Relaxed surfaces of GaAs (F-43m)

Miller indices refer to the conventional cell with roughly a = 5.7 Å. A slab's termination, or an adsorbate's site, needn't be the most stable one. Unless it was free, the lattice is the bulk crystal's, which may come from another functional.

A (110) slab (8 As and 8 Ga atoms), relaxed in r2SCAN+rVV10:
16
Lattice="3.9923 0 0 0 5.646 0 0 0 27.9131" pbc="T T F"
As 1.996 1.512 6.727
Ga 0 0.332 7.412
Ga 1.996 2.729 8.874
As 0 4.148 8.985
As 1.996 1.357 10.931
Ga 0 5.581 10.991
Ga 1.996 2.756 12.935
As 0 4.167 12.978
As 1.996 1.344 14.935
Ga 0 5.579 14.978
Ga 1.996 2.758 16.922
As 0 4.18 16.982
As 1.996 1.325 18.928
Ga 0 5.552 19.039
Ga 1.996 3.155 20.502
As 0 4.335 21.186

A (311) slab (18 As and 18 Ga atoms), relaxed in r2SCAN+rVV10 with the first 12 atoms held:
36
Lattice="6.9149 0 0 2.305 7.6447 0 0 0 27.9842" pbc="T T F"
Ga 4.61 0.695 12.077
Ga 5.762 4.517 12.077
As 2.305 1.39 12.503
As 3.457 5.212 12.503
Ga 2.305 3.475 13.779
Ga 3.457 7.297 13.779
As 5.762 0.347 14.205
As 6.915 4.17 14.205
Ga 5.762 2.432 15.482
Ga 6.915 6.255 15.482
As 3.457 3.127 15.907
As 4.61 6.95 15.907
As 4.389 0.733 7.147
As 5.527 4.604 7.16
Ga 6.722 0.834 7.533
Ga 7.408 3.218 7.511
Ga 4.536 2.784 8.524
Ga 5.847 6.581 8.549
As 2.277 3.507 9.144
As 3.499 7.27 9.12
Ga 1.13 1.728 10.397
Ga 2.26 5.601 10.374
As 5.711 2.445 10.776
As 6.873 6.27 10.796
Ga 2.327 1.392 17.144
Ga 3.444 5.206 17.184
As 6.934 2.111 17.56
As 8.056 5.879 17.732
Ga 5.995 0.366 18.938
Ga 6.952 4.058 19.024
As 3.633 1.006 19.255
As 4.561 4.871 19.424
Ga 3.025 3.128 20.195
Ga 4.292 7.18 20.187
As 7.068 0.706 21.178
As 7.771 3.124 21.204

A (100) slab (12 As and 12 Ga atoms), relaxed in r2SCAN+rVV10:
24
Lattice="5.646 0 0 0 5.646 0 0 0 30.8779" pbc="T T F"
Ga 0 0 8.11
As 1.612 1.612 8.255
As 4.034 4.034 8.255
Ga 2.823 0 9.772
Ga 0 2.823 9.772
As 4.236 1.41 11.207
As 1.41 4.236 11.207
Ga 0 0 12.62
Ga 2.823 2.823 12.614
As 1.412 1.412 14.029
As 4.234 4.234 14.029
Ga 2.823 0 15.439
Ga 0 2.823 15.439
As 4.235 1.411 16.849
As 1.411 4.235 16.849
Ga 0 0 18.264
Ga 2.823 2.823 18.258
As 1.413 1.413 19.671
As 4.233 4.233 19.671
Ga 2.823 0 21.106
Ga 0 2.823 21.106
As 4.435 1.211 22.623
As 1.211 4.435 22.623
Ga 2.823 2.823 22.768

A (331) slab (12 As and 12 Ga atoms), relaxed in r2SCAN+rVV10 with the first 10 atoms held:
24
Lattice="3.9923 0 0 1.9962 8.701 0 0 0 28.5119" pbc="T T F"
Ga 3.992 0.916 11.18
As 3.992 5.495 12.151
Ga 1.996 4.122 12.475
As 0 0 13.446
Ga 3.992 7.327 13.77
As 1.996 3.206 14.742
Ga 3.992 1.832 15.065
As 3.992 6.411 16.037
Ga 1.996 5.037 16.361
As 3.992 0.916 17.332
As 1.996 1.493 6.78
Ga 3.992 0.51 7.699
As 3.992 4.666 8.037
Ga 1.996 3.288 8.504
As 1.996 7.737 9.625
Ga 3.992 6.302 9.782
As 1.996 2.308 10.846
Ga 3.992 8.238 17.607
As 1.996 4.06 18.639
Ga 3.992 2.686 19.034
As 3.994 7.325 19.987
Ga 1.998 5.975 20.076
Ga 1.997 0.788 21.075
As 3.993 2.081 21.445
